Relaxed point defects in GaTiRuCo (F-43m)

Each is one defect in a periodic cell, named by the atoms that it adds and removes. Nearby atoms may have rearranged, and its site needn't be the most stable one. Unless it was free, the lattice is the bulk crystal's, which may come from another functional.

One interstitial H atom (Co8Ga8HRu8Ti8, net moment 0.6 μB), relaxed in r2SCAN with the lattice free:
33
Lattice="-5.9205 0 5.9205 0.009 5.9703 5.9295 -0.0091 5.9703 -5.9296" pbc="T T T"
Ga -2.94 5.999 -2.967
Co -1.476 4.489 -1.47
Ru -1.454 7.474 -1.471
Ga -5.924 5.999 0.018
Ti -2.943 6 0.014
Ga -2.953 8.959 0.004
Ga -2.903 3.002 0.054
Co -1.462 1.494 1.495
Co -4.427 4.489 1.481
Ru -1.463 4.504 1.495
Ru -4.428 7.474 1.503
Co -1.463 7.487 1.495
Ru -1.463 10.441 1.495
Ga -0.022 3.002 2.935
Ga -5.902 2.989 2.976
Ti -2.951 2.992 2.983
Ti -5.906 5.961 2.971
Ga -2.941 5.968 2.973
Ti -2.931 8.966 2.963
Co -4.423 1.505 4.455
Ru -4.423 4.466 4.455
Co -1.449 4.489 4.459
Co -4.423 7.328 4.455
Ru -1.471 7.474 4.46
H -4.422 8.886 4.455
Ru -4.423 10.543 4.455
Ti -5.895 2.992 5.927
Ga -5.904 5.968 5.936
Ti -2.939 5.961 5.938
Ti -5.915 8.966 5.947
Co -4.418 4.489 7.429
Ru -4.417 7.474 7.407
Ti -5.902 6 8.896
